Relaxed structures: F-43m BeS(110) on P42/mnm SnO2(101)

5 cells of BeS(110) on 3 of SnO2(101), with [001] along [010]; the film is strained by +0.0% and −2.3% in the plane and +1.0% along its normal. The learned potential PET-MAD placed the film on the substrate, for up to three pairs of terminations. DFT then relaxed up to 6 Å on each side of the interface, with the rest of the substrate held and the rest of the film rigid, and the same atoms of each slab alone.

The interface (55 Be, 84 O, 55 S and 42 Sn atoms), relaxed in r2SCAN+rVV10:
236
Lattice="4.7519 0 0 0 17.195 0 0 0 50.4" pbc="T T F"
O 0.876 0.989 6.988
O 1.494 3.852 6.987
O 0.876 6.72 6.988
O 1.494 9.583 6.987
O 0.876 12.452 6.988
O 1.494 15.315 6.987
Sn 2.195 2.227 7.861
Sn 0.182 5.092 7.861
Sn 2.195 7.959 7.861
Sn 0.182 10.824 7.861
Sn 2.195 13.69 7.861
Sn 0.182 16.555 7.861
O 3.286 0.513 8.559
O 3.84 3.379 8.561
O 3.286 6.245 8.559
O 3.84 9.11 8.561
O 3.286 11.977 8.559
O 3.84 14.842 8.561
O 1.455 2.027 9.742
O 0.92 4.892 9.743
O 1.455 7.759 9.742
O 0.92 10.623 9.743
O 1.455 13.49 9.742
O 0.92 16.355 9.743
Sn 2.407 0.357 10.468
Sn 4.72 3.222 10.468
Sn 2.407 6.088 10.468
Sn 4.72 8.953 10.468
Sn 2.407 11.82 10.468
Sn 4.72 14.685 10.468
O 3.825 1.568 11.289
O 3.3 4.433 11.287
O 3.825 7.3 11.289
O 3.3 10.165 11.287
O 3.825 13.031 11.289
O 3.3 15.896 11.287
O 1.452 0.232 12.316
O 0.923 3.098 12.316
O 1.452 5.964 12.316
O 0.923 8.829 12.316
O 1.452 11.695 12.316
O 0.923 14.561 12.316
Sn 0 1.436 13.128
Sn 2.376 4.302 13.128
Sn 0 7.168 13.128
Sn 2.376 10.034 13.128
Sn 0 12.899 13.128
Sn 2.376 15.765 13.128
O 3.3 2.64 13.94
O 3.828 5.506 13.94
O 3.3 8.372 13.94
O 3.828 11.238 13.94
O 3.3 14.104 13.94
O 3.828 16.97 13.94
O 0.923 1.306 14.973
O 1.452 4.172 14.973
O 0.923 7.037 14.973
O 1.452 9.903 14.973
O 0.923 12.769 14.973
O 1.452 15.635 14.973
Sn 2.376 2.51 15.785
Sn 0 5.376 15.785
Sn 2.376 8.242 15.785
Sn 0 11.107 15.785
Sn 2.376 13.973 15.785
Sn 0 16.839 15.785
O 3.3 0.848 16.598
O 3.828 3.714 16.598
O 3.3 6.58 16.598
O 3.828 9.446 16.598
O 3.3 12.312 16.598
O 3.828 15.178 16.598
O 1.452 2.38 17.63
O 0.923 5.246 17.63
O 1.452 8.111 17.63
O 0.923 10.977 17.63
O 1.452 13.843 17.63
O 0.923 16.709 17.63
Sn 2.376 0.718 18.442
Sn 0 3.584 18.442
Sn 2.376 6.45 18.442
Sn 0 9.316 18.442
Sn 2.376 12.181 18.442
Sn 0 15.047 18.442
O 3.828 1.922 19.255
O 3.3 4.788 19.255
O 3.828 7.654 19.255
O 3.3 10.52 19.255
O 3.828 13.386 19.255
O 3.3 16.251 19.255
O 0.94 9.169 20.241
O 1.437 12.058 20.249
O 1.439 0.579 20.299
O 0.929 3.437 20.304
O 1.434 6.307 20.281
O 0.923 14.907 20.291
Sn 2.384 10.409 21.034
Sn 4.747 1.774 21.127
Sn 2.364 4.687 21.108
Sn 0.009 7.538 21.085
Sn 4.745 13.231 21.089
Sn 2.347 16.121 21.128
O 3.281 8.719 21.788
O 3.323 3.048 21.938
O 3.789 11.621 21.892
O 3.322 14.479 21.92
O 3.766 0.154 22.001
O 3.795 5.914 21.963
O 1.382 10.237 22.757
O 1.341 4.518 22.941
O 0.972 7.406 22.936
O 0.929 13.028 22.92
O 0.944 1.6 22.979
O 1.34 15.888 22.962
Sn 2.39 8.699 23.62
Sn 2.366 2.885 23.718
Sn 2.383 14.177 23.697
Sn 4.733 5.81 23.808
Sn 4.748 11.335 23.755
Sn 4.694 17.121 23.86
O 3.812 9.755 24.393
O 3.435 7.208 24.597
O 3.38 12.59 24.573
O 3.42 1.392 24.656
O 3.539 4.404 24.673
O 3.556 15.569 24.687
S 1.379 10.432 25.8
Be 2.644 12.129 25.901
Be 2.672 1.397 26.047
Be 2.71 4.666 25.997
S 1.286 6.326 26.048
Be 2.964 7.465 26.006
S 1.417 3.075 26.063
S 1.42 13.814 26.057
Be 2.733 15.489 26.05
S 1.303 17.038 26.061
Be 0.235 10.195 27.524
S 3.804 8.341 27.647
S 3.784 11.894 27.69
S 3.77 1.476 27.812
Be 0.183 3.169 27.789
S 3.767 4.879 27.796
Be 0.203 6.579 27.803
Be 0.185 13.627 27.751
S 3.775 15.338 27.828
Be 0.212 17 27.829
Be 2.599 8.397 29.418
S 1.382 10.101 29.382
Be 2.597 11.823 29.425
Be 2.581 1.499 29.508
S 1.393 3.209 29.486
Be 2.572 4.92 29.496
S 1.417 6.657 29.477
S 1.397 13.549 29.47
Be 2.573 15.263 29.506
S 1.412 16.988 29.512
S 3.773 1.504 31.2
Be 0.214 3.223 31.2
S 3.773 4.943 31.2
Be 0.214 6.662 31.2
S 3.773 8.382 31.2
Be 0.214 10.101 31.2
S 3.773 11.821 31.2
Be 0.214 13.54 31.2
S 3.773 15.26 31.2
Be 0.214 16.979 31.2
Be 2.59 1.503 32.937
S 1.397 3.224 32.937
Be 2.59 4.942 32.937
S 1.397 6.662 32.937
Be 2.59 8.381 32.937
S 1.397 10.101 32.937
Be 2.59 11.82 32.937
S 1.397 13.54 32.937
Be 2.59 15.259 32.937
S 1.397 16.98 32.937
S 3.773 1.504 34.674
Be 0.214 3.223 34.673
S 3.773 4.943 34.674
Be 0.214 6.662 34.673
S 3.773 8.382 34.674
Be 0.214 10.101 34.673
S 3.773 11.821 34.674
Be 0.214 13.54 34.673
S 3.773 15.26 34.674
Be 0.214 16.979 34.673
Be 2.59 1.503 36.41
S 1.397 3.224 36.41
Be 2.59 4.942 36.41
S 1.397 6.662 36.41
Be 2.59 8.381 36.41
S 1.397 10.101 36.41
Be 2.59 11.82 36.41
S 1.397 13.54 36.41
Be 2.59 15.259 36.41
S 1.397 16.98 36.41
S 3.773 1.504 38.147
Be 0.214 3.223 38.147
S 3.773 4.943 38.147
Be 0.214 6.662 38.147
S 3.773 8.382 38.147
Be 0.214 10.101 38.147
S 3.773 11.821 38.147
Be 0.214 13.54 38.147
S 3.773 15.26 38.147
Be 0.214 16.979 38.147
Be 2.584 1.503 39.853
S 1.389 3.222 39.888
Be 2.584 4.942 39.853
S 1.389 6.661 39.888
Be 2.584 8.381 39.853
S 1.389 10.1 39.888
Be 2.584 11.82 39.853
S 1.389 13.539 39.888
Be 2.584 15.259 39.853
S 1.389 16.978 39.888
S 3.773 1.503 41.594
S 3.773 4.942 41.594
S 3.773 8.381 41.594
S 3.773 11.82 41.594
S 3.773 15.259 41.594
Be 0.215 3.222 41.659
Be 0.215 6.661 41.659
Be 0.215 10.1 41.659
Be 0.215 13.539 41.659
Be 0.215 16.978 41.659
Be 2.25 1.502 42.945
Be 2.25 4.941 42.945
Be 2.25 8.38 42.945
Be 2.25 11.819 42.945
Be 2.25 15.258 42.945
S 1.325 3.221 43.438
S 1.325 6.66 43.438
S 1.325 10.099 43.438
S 1.325 13.538 43.438
S 1.325 16.977 43.438

The strained slab of F-43m BeS(110) alone (55 Be and 55 S atoms), relaxed in r2SCAN+rVV10:
110
Lattice="4.7519 0 0 0 17.195 0 0 0 30.72" pbc="T T F"
S 1.345 3.229 6.587
S 1.345 6.668 6.587
S 1.345 10.107 6.587
S 1.345 13.546 6.587
S 1.345 16.985 6.587
Be 2.281 1.51 7.061
Be 2.281 4.949 7.061
Be 2.281 8.388 7.061
Be 2.281 11.826 7.061
Be 2.281 15.266 7.061
S 3.784 1.51 8.432
Be 0.229 3.229 8.36
S 3.784 4.949 8.432
Be 0.229 6.668 8.36
S 3.784 8.388 8.432
Be 0.229 10.107 8.36
S 3.784 11.827 8.432
Be 0.229 13.546 8.36
S 3.784 15.266 8.432
Be 0.229 16.985 8.36
S 1.398 3.229 10.146
S 1.398 6.668 10.146
S 1.398 10.107 10.146
S 1.398 13.546 10.146
S 1.398 16.985 10.146
Be 2.595 1.51 10.174
Be 2.595 4.949 10.173
Be 2.595 8.388 10.173
Be 2.595 11.827 10.173
Be 2.595 15.266 10.173
S 3.785 1.51 11.886
Be 0.226 3.229 11.886
S 3.785 4.949 11.886
Be 0.226 6.668 11.886
S 3.785 8.388 11.886
Be 0.226 10.107 11.886
S 3.785 11.827 11.886
Be 0.226 13.546 11.886
S 3.785 15.266 11.886
Be 0.226 16.985 11.886
Be 2.601 1.509 13.623
S 1.409 3.23 13.623
Be 2.601 4.948 13.623
S 1.409 6.669 13.623
Be 2.601 8.387 13.623
S 1.409 10.108 13.623
Be 2.601 11.826 13.623
S 1.409 13.547 13.623
Be 2.601 15.265 13.623
S 1.409 16.986 13.623
S 3.785 1.51 15.36
Be 0.226 3.229 15.36
S 3.785 4.949 15.36
Be 0.226 6.668 15.36
S 3.785 8.388 15.36
Be 0.226 10.107 15.36
S 3.785 11.827 15.36
Be 0.226 13.546 15.36
S 3.785 15.266 15.36
Be 0.226 16.985 15.36
Be 2.601 1.509 17.097
S 1.409 3.23 17.097
Be 2.601 4.948 17.097
S 1.409 6.669 17.097
Be 2.601 8.387 17.097
S 1.409 10.108 17.097
Be 2.601 11.826 17.097
S 1.409 13.547 17.097
Be 2.601 15.265 17.097
S 1.409 16.986 17.097
S 3.785 1.51 18.834
Be 0.226 3.229 18.834
S 3.785 4.949 18.834
Be 0.226 6.668 18.834
S 3.785 8.388 18.834
Be 0.226 10.107 18.834
S 3.785 11.827 18.834
Be 0.226 13.546 18.834
S 3.785 15.266 18.834
Be 0.226 16.985 18.834
Be 2.596 1.509 20.54
Be 2.596 4.948 20.54
Be 2.596 8.387 20.54
Be 2.596 11.826 20.54
Be 2.596 15.265 20.54
S 1.4 3.229 20.575
S 1.4 6.668 20.575
S 1.4 10.107 20.575
S 1.4 13.546 20.575
S 1.4 16.985 20.575
S 3.784 1.509 22.281
Be 0.227 3.228 22.346
S 3.784 4.948 22.281
Be 0.227 6.667 22.346
S 3.784 8.387 22.281
Be 0.227 10.106 22.346
S 3.784 11.826 22.281
Be 0.227 13.545 22.346
S 3.784 15.265 22.281
Be 0.227 16.984 22.346
Be 2.261 1.508 23.631
Be 2.261 4.947 23.631
Be 2.261 8.386 23.631
Be 2.261 11.825 23.631
Be 2.261 15.264 23.631
S 1.336 3.227 24.124
S 1.336 6.666 24.124
S 1.336 10.105 24.124
S 1.336 13.544 24.124
S 1.336 16.983 24.124
